Relaxed surfaces of SrZnAl (C2/m)

Miller indices refer to the conventional cell with roughly a = 11.0 Å, b = 4.7 Å, c = 7.8 Å, beta = 133.1°. A slab's termination, or an adsorbate's site, needn't be the most stable one. Unless it was free, the lattice is the bulk crystal's, which may come from another functional.

A (001) slab with N added as an adsorbate (Al8NSr8Zn8), relaxed in RPBE with the first 14 atoms held:
25
Lattice="2.377 5.5893 0 -7.1309 5.5893 0 0 0 24.8068" pbc="T T F"
Sr -4.754 4.332 6.454
Sr 0 4.332 6.454
Zn -2.377 2.078 7.046
Zn -4.754 7.667 7.046
Al 0 1.057 7.577
Al -2.377 6.647 7.577
Al -2.377 4.175 8.77
Al -4.754 9.764 8.77
Zn 0 3.138 9.73
Zn -2.377 8.727 9.73
Sr -4.754 6.464 10.077
Sr 0 6.464 10.077
Sr -2.377 4.08 12.23
Sr -4.754 9.669 12.23
Zn 0.029 1.815 12.51
Zn -2.402 7.4 12.593
Al -4.746 6.356 13.512
Al -0.007 6.426 13.469
Al -4.828 3.926 14.691
Al 0.159 4.015 14.688
Zn -4.651 8.424 15.163
Zn -2.688 2.736 15.326
Sr -0.068 1.055 15.89
N -1.094 3.621 15.97
Sr -2.312 5.84 15.968

A (001) slab with N added as an adsorbate (Al8NSr8Zn8), relaxed in RPBE with the first 14 atoms held:
25
Lattice="2.377 5.5893 0 -7.1309 5.5893 0 0 0 24.8068" pbc="T T F"
Sr -4.754 4.332 6.454
Sr 0 4.332 6.454
Zn -2.377 2.078 7.046
Zn -4.754 7.667 7.046
Al 0 1.057 7.577
Al -2.377 6.647 7.577
Al -2.377 4.175 8.77
Al -4.754 9.764 8.77
Zn 0 3.138 9.73
Zn -2.377 8.727 9.73
Sr -4.754 6.464 10.077
Sr 0 6.464 10.077
Sr -2.377 4.08 12.23
Sr -4.754 9.669 12.23
Zn -2.374 7.402 12.511
Zn -0.03 1.81 12.609
Al -0.043 6.359 13.406
Al -4.786 6.418 13.58
Al -4.735 3.879 14.662
Al -0.092 3.897 14.673
Zn -2.449 2.781 15.118
Zn -4.635 8.391 15.437
Sr -2.355 6.16 15.804
Sr -0.126 0.531 15.955
N 1.116 3.984 16.047

A (001) slab with N added as an adsorbate (Al8NSr8Zn8), relaxed in RPBE with the first 14 atoms held:
25
Lattice="2.377 5.5893 0 -7.1309 5.5893 0 0 0 24.8068" pbc="T T F"
Sr -4.754 4.332 6.454
Sr 0 4.332 6.454
Zn -2.377 2.078 7.046
Zn -4.754 7.667 7.046
Al 0 1.057 7.577
Al -2.377 6.647 7.577
Al -2.377 4.175 8.77
Al -4.754 9.764 8.77
Zn 0 3.138 9.73
Zn -2.377 8.727 9.73
Sr -4.754 6.464 10.077
Sr 0 6.464 10.077
Sr -2.377 4.08 12.23
Sr -4.754 9.669 12.23
Zn -0.028 1.813 12.509
Zn -2.356 7.405 12.526
Al -4.791 6.435 13.474
Al 0.018 6.361 13.532
Al -0.017 3.869 14.703
Al -4.725 4.046 15.022
Zn -2.395 2.876 15.254
N -4.788 5.959 15.322
Zn -4.757 8.525 15.33
Sr -0.02 0.655 15.943
Sr -2.392 6.24 15.902
